Relaxed structures: P63/mmc Mg(0001) on P42/mnm MoO2(100)

3 cells of Mg(0001) on 2 of MoO2(100), with [01-10] along [001]; the film is strained by +4.2% and −0.6% in the plane and −0.9% along its normal. The learned potential PET-MAD placed the film on the substrate, for up to three pairs of terminations. DFT then relaxed up to 6 Å on each side of the interface, with the rest of the substrate held and the rest of the film rigid, and the same atoms of each slab alone.

The interface (Mg15Mo10O20), relaxed in r2SCAN+rVV10:
45
Lattice="-5.4114 0 0 -2.7057 -4.912 0 0 0 38.4" pbc="T T F"
O -6.77 -4.74 7.287
O -4.064 -4.74 7.287
Mo -5.415 -4.893 8.628
Mo -2.71 -4.893 8.628
O -4.06 -1.136 9.5
O -1.354 -1.136 9.5
O -5.411 -3.515 9.871
O -2.705 -3.515 9.871
Mo -6.765 -2.469 11.044
Mo -4.059 -2.469 11.044
O -5.412 -1.381 12.047
O -2.707 -1.381 12.047
O -6.764 -3.844 12.369
O -4.058 -3.844 12.369
Mo -2.706 0 13.46
Mo 0 0 13.46
O -4.08 -1.075 14.501
O -1.327 -1.096 14.515
O -5.427 -3.581 14.835
O -2.7 -3.497 14.944
Mo -6.636 -2.422 15.887
Mo -4.227 -2.422 15.881
O -2.676 -1.455 16.907
O -5.433 -1.286 17.079
O -4.231 -3.726 17.364
O -6.762 -3.695 17.803
Mo -2.747 -0.203 18.275
Mo -3.11 -4.641 18.677
Mg -5.432 -2.394 18.762
O -4.188 -0.918 19.473
O -1.5 -1.284 19.658
Mg -3.045 -2.241 20.537
Mg -4.007 -4.889 21.227
Mg -6.952 -4.778 23.278
Mg -4.316 -3.07 23.567
Mg -1.62 -1.568 23.627
Mg -3.468 -4.793 26.121
Mg -6.173 -3.156 26.121
Mg -3.468 -1.519 26.121
Mg -7.01 -4.794 28.693
Mg -4.304 -3.156 28.693
Mg -1.599 -1.519 28.693
Mg -3.466 -4.795 31.284
Mg -6.172 -3.157 31.284
Mg -3.466 -1.52 31.284

The strained slab of P63/mmc Mg(0001) alone (Mg15), relaxed in r2SCAN+rVV10:
15
Lattice="-5.4114 0 0 -2.7057 -4.912 0 0 0 24" pbc="T T F"
Mg -3.476 -4.745 6.839
Mg -6.182 -3.108 6.842
Mg -3.476 -1.47 6.842
Mg -7.009 -4.737 9.428
Mg -4.301 -3.103 9.43
Mg -1.598 -1.468 9.43
Mg -3.479 -4.742 11.997
Mg -6.184 -3.105 11.997
Mg -3.479 -1.468 11.997
Mg -7.021 -4.742 14.57
Mg -4.316 -3.105 14.57
Mg -1.61 -1.468 14.57
Mg -3.477 -4.743 17.161
Mg -6.183 -3.106 17.161
Mg -3.477 -1.469 17.161
